Relaxed structures from a DFT study of these cases:
- the reaction Hf(OCH3)* + F* + CH3OH(g) → Hf(OCH3)2* + HF(g) at a top Hf atom (originally bonded to 5 F and 1 O) on amorphous HfO2 with 6.7 F per nm²
- the reaction Hf(OCH3)2* + 2 F* → Hf vacancy + HfF2(OCH3)2(g) at a top Hf atom (originally bonded to 5 F and 1 O) on amorphous HfO2 with 6.7 F per nm²
- the reaction Hf* + 4 F* → Hf vacancy + HfF4(g) at a top Hf atom (originally bonded to 5 F and 1 O) on amorphous HfO2 with 6.7 F per nm²
- the reaction Hf* + 4 F* + 2 CH3OH(g) → Hf vacancy + HfF2(OCH3)2(g) + 2 HF(g) at a top Hf atom (originally bonded to 5 F and 1 O) on amorphous HfO2 with 6.7 F per nm²
- the reaction Hf(OCH3)* + F* + Si(CH3)3(OCH3)(g) → Hf(OCH3)2* + SiF(CH3)3(g) at a top Hf atom (originally bonded to 5 F and 1 O) on amorphous HfO2 with 6.7 F per nm²
- the reaction Hf* + 4 F* + 2 Si(CH3)3(OCH3)(g) → Hf vacancy + HfF2(OCH3)2(g) + 2 SiF(CH3)3(g) at a top Hf atom (originally bonded to 5 F and 1 O) on amorphous HfO2 with 6.7 F per nm²
- a top Hf atom (originally bonded to 5 F and 1 O) carrying 1 OCH3 (the surface has 1 F fewer) on amorphous HfO2 with 6.7 F per nm²
- a top Hf atom (originally bonded to 5 F and 1 O) carrying 2 OCH3 (the surface has 2 F fewer) on amorphous HfO2 with 6.7 F per nm²

They can include metastable forms and reference structures, such as a clean host or a free molecule. Learned potentials proposed many of the starting structures, and made any amorphous part.

A slab (C2F6H12Hf28O57), relaxed in r2SCAN+rVV10 with the first 49 atoms held:
105
Lattice="11.0452 0 0 -0.3012 10.8186 0 0 0 32.5" pbc="T T F"
H 3.936 6.808 6
O 4.147 7.473 6.655
H 0.503 1.544 7.021
H 2.618 3.776 7.005
O 1.034 0.885 7.479
O 1.971 3.436 7.627
H 6.892 8.544 7.691
O 1.544 9.102 7.869
O 9.528 8.735 8.066
Hf 3.057 7.979 8.209
H 4.377 10.627 8.22
O 2.018 6.307 8.3
O 4.565 9.685 8.312
O 6.901 8.257 8.61
Hf -0.088 9.996 8.559
O 10.165 4.413 8.75
Hf 2.333 1.742 8.914
O 4.261 1.958 8.916
Hf 1.026 4.792 8.981
H 6.879 6.044 8.958
O 9.872 0.572 9.287
O 6.962 5.309 9.578
O 7.571 2.533 9.751
Hf 8.725 8.243 9.782
O 1.72 0.124 9.932
Hf 5.617 9.168 10.042
O 1.548 3.061 10.13
Hf 8.717 4.309 10.109
O 3.958 7.954 10.117
Hf 5.618 2.347 10.356
O 9.403 6.454 10.389
O 10.53 9.066 10.431
O 5.564 0.263 10.567
Hf 8.797 1.012 10.78
O 7.66 9.826 10.836
O 0.983 5.385 10.872
O 5.046 4.194 10.951
O 6.887 7.56 10.973
O 9.74 2.813 11.216
Hf 6.206 5.764 11.69
O 1.466 8.172 11.661
Hf 0.733 10.249 11.7
Hf -0.152 6.857 11.828
Hf 0.517 3.438 11.92
O 7.726 4.499 11.956
O 4.279 2.079 12.061
O 6.846 1.814 12.203
Hf 3.387 7.977 12.179
O 5.192 9.052 12.168
O 9.943 0.186 12.271
O 0.975 1.495 12.354
O 4.177 6.142 12.358
Hf 5.158 0.319 12.648
O 10.298 5.041 12.608
O 2.768 10.197 12.582
Hf 7.387 8.701 12.747
Hf 4.037 3.965 12.811
O 9.402 8.115 12.825
O 2.049 4.097 13.187
O 6.842 6.841 13.387
O 6.7 10.46 13.515
Hf 7.392 3.176 13.606
O 5.779 4.387 13.651
O 0.413 9.892 13.731
O 0.393 6.858 13.938
Hf 10.735 1.06 14.001
O -0.046 3.142 14.247
O 2.981 8.095 14.23
O 8.799 1.771 14.348
O 3.797 2.734 14.541
O 4.447 0.117 14.555
Hf 10.306 5.136 14.593
Hf 2.226 10.099 14.749
O 8.319 4.731 14.755
Hf 10.135 8.605 14.778
O 7.862 8.678 14.926
O 1.536 1.175 15.031
O 6.413 1.914 15.009
Hf 1.913 3.302 15.125
Hf 7.796 0.21 15.188
Hf 7.494 6.597 15.25
O 3.324 5.172 15.376
Hf 1.942 6.828 15.408
O 9.526 10.511 15.367
O 9.488 6.818 15.639
O 0.846 5.009 15.845
F 5.479 7.112 15.759
Hf 4.627 1.618 15.907
O 0.971 8.612 15.867
F 3.363 0.017 16.654
F 6.474 0.144 16.747
F 5.187 3.493 16.839
Hf 4.647 5.515 16.812
F 2.847 2.643 16.87
O 6.802 5.608 16.975
O 3.125 7.009 17.123
H 7.706 3.75 17.188
C 7.579 4.682 17.743
H 8.557 5.121 17.951
H 4.075 8.617 18.022
H 2.305 8.628 18.11
C 3.189 7.993 18.163
H 7.065 4.48 18.683
F 4.443 5.317 18.707
H 3.24 7.486 19.127

A slab (C2F6H12Hf28O57), relaxed in r2SCAN+rVV10 with the first 49 atoms held:
105
Lattice="11.0452 0 0 -0.3012 10.8186 0 0 0 32.5" pbc="T T F"
H 3.936 6.808 6
O 4.147 7.473 6.655
H 0.503 1.544 7.021
H 2.618 3.776 7.005
O 1.034 0.885 7.479
O 1.971 3.436 7.627
H 6.892 8.544 7.691
O 1.544 9.102 7.869
O 9.528 8.735 8.066
Hf 3.057 7.979 8.209
H 4.377 10.627 8.22
O 2.018 6.307 8.3
O 4.565 9.685 8.312
O 6.901 8.257 8.61
Hf -0.088 9.996 8.559
O 10.165 4.413 8.75
Hf 2.333 1.742 8.914
O 4.261 1.958 8.916
Hf 1.026 4.792 8.981
H 6.879 6.044 8.958
O 9.872 0.572 9.287
O 6.962 5.309 9.578
O 7.571 2.533 9.751
Hf 8.725 8.243 9.782
O 1.72 0.124 9.932
Hf 5.617 9.168 10.042
O 1.548 3.061 10.13
Hf 8.717 4.309 10.109
O 3.958 7.954 10.117
Hf 5.618 2.347 10.356
O 9.403 6.454 10.389
O 10.53 9.066 10.431
O 5.564 0.263 10.567
Hf 8.797 1.012 10.78
O 7.66 9.826 10.836
O 0.983 5.385 10.872
O 5.046 4.194 10.951
O 6.887 7.56 10.973
O 9.74 2.813 11.216
Hf 6.206 5.764 11.69
O 1.466 8.172 11.661
Hf 0.733 10.249 11.7
Hf -0.152 6.857 11.828
Hf 0.517 3.438 11.92
O 7.726 4.499 11.956
O 4.279 2.079 12.061
O 6.846 1.814 12.203
Hf 3.387 7.977 12.179
O 5.192 9.052 12.168
O 9.954 0.175 12.267
O 4.171 6.126 12.341
O 0.982 1.489 12.352
Hf 5.177 0.313 12.636
O 10.288 5.042 12.603
O 2.767 10.195 12.571
Hf 7.386 8.694 12.744
Hf 4.062 3.975 12.831
O 9.409 8.1 12.795
O 2.07 3.982 13.162
O 6.745 6.886 13.473
O 6.721 10.465 13.48
Hf 7.441 3.174 13.6
O 5.807 4.32 13.601
O 0.435 9.909 13.73
O 0.391 6.871 13.92
Hf 10.758 1.06 13.994
O -0.076 3.149 14.207
O 3.017 8.111 14.236
O 8.832 1.734 14.313
O 4.488 0.009 14.536
Hf 10.253 5.149 14.587
Hf 10.15 8.606 14.749
Hf 2.238 10.081 14.746
O 7.93 8.743 14.84
O 3.851 2.771 14.864
O 8.296 4.706 14.85
O 6.487 1.864 14.98
O 1.549 1.227 15.072
Hf 1.854 3.318 15.083
O 3.264 5.224 15.102
Hf 7.874 0.147 15.153
Hf 7.472 6.655 15.348
Hf 1.943 6.81 15.367
O 9.593 10.517 15.386
O 9.48 6.837 15.605
O 0.799 5.019 15.8
O 1.013 8.63 15.847
Hf 4.82 1.437 15.931
F 5.954 5.347 16.114
F 3.361 0.056 16.669
F 6.508 0.072 16.702
Hf 4.17 4.814 16.883
F 6.86 7.487 16.98
F 2.587 3.483 17.097
O 3.034 6.644 17.151
O 5.179 2.959 17.361
H 7.229 3.282 17.443
C 6.405 3.007 18.11
H 2.393 8.365 18.096
C 3.047 7.516 18.295
H 6.604 2.029 18.549
H 4.066 7.862 18.468
F 4.58 5.275 18.711
H 6.313 3.748 18.904
H 2.702 6.973 19.173

A slab (C2F6H12Hf28O57), relaxed in r2SCAN+rVV10 with the first 49 atoms held:
105
Lattice="11.0452 0 0 -0.3012 10.8186 0 0 0 32.5" pbc="T T F"
H 3.936 6.808 6
O 4.147 7.473 6.655
H 0.503 1.544 7.021
H 2.618 3.776 7.005
O 1.034 0.885 7.479
O 1.971 3.436 7.627
H 6.892 8.544 7.691
O 1.544 9.102 7.869
O 9.528 8.735 8.066
Hf 3.057 7.979 8.209
H 4.377 10.627 8.22
O 2.018 6.307 8.3
O 4.565 9.685 8.312
O 6.901 8.257 8.61
Hf -0.088 9.996 8.559
O 10.165 4.413 8.75
Hf 2.333 1.742 8.914
O 4.261 1.958 8.916
Hf 1.026 4.792 8.981
H 6.879 6.044 8.958
O 9.872 0.572 9.287
O 6.962 5.309 9.578
O 7.571 2.533 9.751
Hf 8.725 8.243 9.782
O 1.72 0.124 9.932
Hf 5.617 9.168 10.042
O 1.548 3.061 10.13
Hf 8.717 4.309 10.109
O 3.958 7.954 10.117
Hf 5.618 2.347 10.356
O 9.403 6.454 10.389
O 10.53 9.066 10.431
O 5.564 0.263 10.567
Hf 8.797 1.012 10.78
O 7.66 9.826 10.836
O 0.983 5.385 10.872
O 5.046 4.194 10.951
O 6.887 7.56 10.973
O 9.74 2.813 11.216
Hf 6.206 5.764 11.69
O 1.466 8.172 11.661
Hf 0.733 10.249 11.7
Hf -0.152 6.857 11.828
Hf 0.517 3.438 11.92
O 7.726 4.499 11.956
O 4.279 2.079 12.061
O 6.846 1.814 12.203
Hf 3.387 7.977 12.179
O 5.192 9.052 12.168
O 9.954 0.174 12.267
O 4.171 6.125 12.341
O 0.981 1.49 12.352
Hf 5.179 0.313 12.635
O 10.289 5.041 12.603
O 2.767 10.195 12.57
Hf 7.387 8.694 12.744
Hf 4.062 3.976 12.83
O 9.409 8.1 12.794
O 2.07 3.98 13.163
O 6.744 6.886 13.472
O 6.722 10.465 13.48
Hf 7.441 3.174 13.601
O 5.807 4.32 13.601
O 0.435 9.909 13.731
O 0.391 6.872 13.92
Hf 10.759 1.06 13.994
O -0.076 3.149 14.21
O 3.016 8.112 14.235
O 8.832 1.732 14.31
O 4.487 0.009 14.534
Hf 10.254 5.149 14.587
Hf 10.15 8.606 14.749
Hf 2.238 10.081 14.746
O 8.297 4.705 14.849
O 7.931 8.743 14.839
O 3.853 2.772 14.872
O 6.489 1.864 14.983
O 1.55 1.227 15.073
Hf 1.854 3.318 15.085
O 3.265 5.225 15.1
Hf 7.875 0.147 15.153
Hf 7.47 6.654 15.346
Hf 1.943 6.81 15.368
O 9.593 10.517 15.387
O 9.478 6.836 15.605
O 0.8 5.021 15.8
O 1.012 8.629 15.847
Hf 4.822 1.433 15.932
F 5.962 5.334 16.117
F 3.361 0.05 16.667
F 6.508 0.066 16.701
Hf 4.172 4.809 16.88
F 6.846 7.49 16.972
F 2.581 3.488 17.1
O 3.041 6.644 17.147
O 5.166 2.948 17.37
H 7.208 3.295 17.524
H 2.414 8.373 18.088
C 6.371 2.978 18.154
C 3.061 7.519 18.289
H 4.082 7.856 18.462
H 6.574 1.982 18.551
F 4.587 5.274 18.706
H 6.246 3.679 18.979
H 2.709 6.981 19.169

A slab (C2F6H12Hf28O57), relaxed in r2SCAN+rVV10 with the first 49 atoms held:
105
Lattice="11.0452 0 0 -0.3012 10.8186 0 0 0 32.5" pbc="T T F"
H 3.936 6.808 6
O 4.147 7.473 6.655
H 0.503 1.544 7.021
H 2.618 3.776 7.005
O 1.034 0.885 7.479
O 1.971 3.436 7.627
H 6.892 8.544 7.691
O 1.544 9.102 7.869
O 9.528 8.735 8.066
Hf 3.057 7.979 8.209
H 4.377 10.627 8.22
O 2.018 6.307 8.3
O 4.565 9.685 8.312
O 6.901 8.257 8.61
Hf -0.088 9.996 8.559
O 10.165 4.413 8.75
Hf 2.333 1.742 8.914
O 4.261 1.958 8.916
Hf 1.026 4.792 8.981
H 6.879 6.044 8.958
O 9.872 0.572 9.287
O 6.962 5.309 9.578
O 7.571 2.533 9.751
Hf 8.725 8.243 9.782
O 1.72 0.124 9.932
Hf 5.617 9.168 10.042
O 1.548 3.061 10.13
Hf 8.717 4.309 10.109
O 3.958 7.954 10.117
Hf 5.618 2.347 10.356
O 9.403 6.454 10.389
O 10.53 9.066 10.431
O 5.564 0.263 10.567
Hf 8.797 1.012 10.78
O 7.66 9.826 10.836
O 0.983 5.385 10.872
O 5.046 4.194 10.951
O 6.887 7.56 10.973
O 9.74 2.813 11.216
Hf 6.206 5.764 11.69
O 1.466 8.172 11.661
Hf 0.733 10.249 11.7
Hf -0.152 6.857 11.828
Hf 0.517 3.438 11.92
O 7.726 4.499 11.956
O 4.279 2.079 12.061
O 6.846 1.814 12.203
Hf 3.387 7.977 12.179
O 5.192 9.052 12.168
O 9.932 0.182 12.276
O 4.173 6.142 12.349
O 0.972 1.487 12.351
O 10.304 5.04 12.6
O 2.76 10.19 12.588
Hf 5.165 0.331 12.657
Hf 4.036 3.97 12.816
O 9.396 8.103 12.824
Hf 7.39 8.705 12.756
O 2.049 4.098 13.183
O 6.802 6.857 13.417
O 6.697 10.455 13.54
Hf 7.385 3.186 13.602
O 5.781 4.405 13.638
O 0.398 9.879 13.729
O 0.391 6.856 13.943
Hf 10.729 1.049 13.996
O -0.048 3.13 14.23
O 3.009 8.083 14.244
O 8.795 1.777 14.351
O 4.438 0.103 14.558
O 3.795 2.739 14.552
Hf 10.312 5.128 14.584
O 8.346 4.72 14.693
Hf 2.212 10.087 14.747
Hf 10.121 8.591 14.781
O 6.375 1.92 14.944
O 7.877 8.656 14.922
O 1.53 1.158 15.023
Hf 1.902 3.278 15.114
Hf 7.795 0.258 15.197
O 3.378 5.202 15.346
Hf 7.479 6.561 15.25
Hf 1.95 6.801 15.402
O 9.512 10.512 15.366
H 5.346 9.06 15.458
O 9.472 6.796 15.642
O 0.867 4.989 15.828
Hf 4.625 1.613 15.92
O 0.984 8.601 15.861
O 5.665 7.178 16.251
C 5.3 8.547 16.416
F 6.728 5.165 16.625
F 3.366 0.014 16.665
F 6.492 0.357 16.805
H 4.287 8.631 16.797
F 2.775 2.643 16.867
Hf 4.642 5.439 16.858
F 5.107 3.383 16.967
H 5.978 9.006 17.132
O 2.995 6.835 17.216
H 2.089 8.389 18.229
C 2.72 7.525 18.441
F 4.505 5.329 18.764
H 3.653 7.853 18.901
H 2.216 6.847 19.131
